Relaxed crystal structures

H3SBr (R3m), relaxed in rev-vdW-DF2:
{"group": "R3m", "cell": {"a": 5.539, "c": 8.557}, "sites": [["H", "9b", 0.1254, 0.8746, 0], ["S", "3a", 0, 0, 0.9142], ["Br", "3a", 0, 0, 0.4489]]}

S2Br2 (Aea2), relaxed in rev-vdW-DF2:
{"group": "Aea2", "cell": {"a": 11.076, "b": 9.164, "c": 5.32}, "sites": [["S", "8b", 0.0869, 0.0147, 0], ["Br", "8b", 0.1337, 0.1816, 0.3095]]}

HSBr (P21), relaxed in rev-vdW-DF2:
{"group": "P2_1", "cell": {"a": 6.992, "b": 3.907, "c": 4.399, "beta": 98.07}, "sites": [["S", "2a", 0.1007, 0, 0.8626], ["Br", "2a", 0.3423, 0.2999, 0.6532], ["H", "2a", 0.2219, -0.0458, 0.1304]]}

SBr2 (P21), relaxed in rev-vdW-DF2:
{"group": "P2_1", "cell": {"a": 8.468, "b": 4.067, "c": 5.237, "beta": 102.7}, "sites": [["S", "2a", 0.1468, 0, 0.0765], ["Br", "2a", 0.3838, 0.2467, 0.2382], ["Br", "2a", 0.176, 0.8155, 0.6885]]}

H4S3Br2 (C2), relaxed in rev-vdW-DF2:
{"group": "C2", "cell": {"a": 7.26, "b": 7.029, "c": 7.464, "beta": 109.08}, "sites": [["S", "2a", 0, 0, 0], ["Br", "4c", -0.0188, 0.7652, 0.7492], ["S", "4c", -0.0384, 0.2314, 0.7372], ["H", "4c", 0.155, 0.2348, 0.7473], ["H", "4c", -0.022, 0.4034, 0.8272]]}

HS2Br3 (P1), relaxed in rev-vdW-DF2:
{"group": "P1", "cell": {"a": 7.369, "b": 4.448, "c": 5.209, "alpha": 97.02, "beta": 96.04, "gamma": 94.86}, "sites": [["S", "1a", 0.135, 0, 0.071], ["Br", "1a", 0.4129, 0.3888, 0.2302], ["Br", "1a", 0.1903, 0.779, 0.6734], ["S", "1a", 0.9204, 0.256, 1.0372], ["Br", "1a", 0.688, 0.7299, 0.4482], ["H", "1a", 0.7994, 0.0457, 0.1221]]}

SBr2 (Cc), relaxed in rev-vdW-DF2:
{"group": "Cc", "cell": {"a": 5.291, "b": 16.528, "c": 4.071, "beta": 98.2}, "sites": [["S", "4a", 0.001, 0.0687, 0.9974], ["Br", "4a", 0.1093, 0.1853, 0.2757], ["Br", "4a", 0.604, 0.0945, 0.7689]]}

(HBr)2(SBr2) (C2), relaxed in rev-vdW-DF2:
{"group": "C2", "cell": {"a": 7.376, "b": 7.624, "c": 7.243, "beta": 102.08}, "sites": [["S", "2a", 0, 0, 0], ["Br", "4c", -0.1023, 0.8146, 0.7602], ["Br", "4c", 0.8771, 0.3204, 0.7263], ["H", "4c", 0.0779, 0.3271, 0.7368]]}

HSBr (P21), relaxed in rev-vdW-DF2:
{"group": "P2_1", "cell": {"a": 3.959, "b": 7.7, "c": 4.269, "beta": 106.74}, "sites": [["S", "2a", -0.1625, 0.214, -0.182], ["Br", "2a", 0.4928, -0.0408, 0.491], ["H", "2a", 0.6403, 0.211, 0.0322]]}

SBr2 (Cc), relaxed in r2SCAN+D4:
{"group": "Cc", "cell": {"a": 5.29, "b": 16.951, "c": 4.132, "beta": 96.89}, "sites": [["S", "4a", 0.001, 0.0749, 0.9974], ["Br", "4a", 0.0985, 0.1879, 0.247], ["Br", "4a", 0.6074, 0.0932, 0.7818]]}
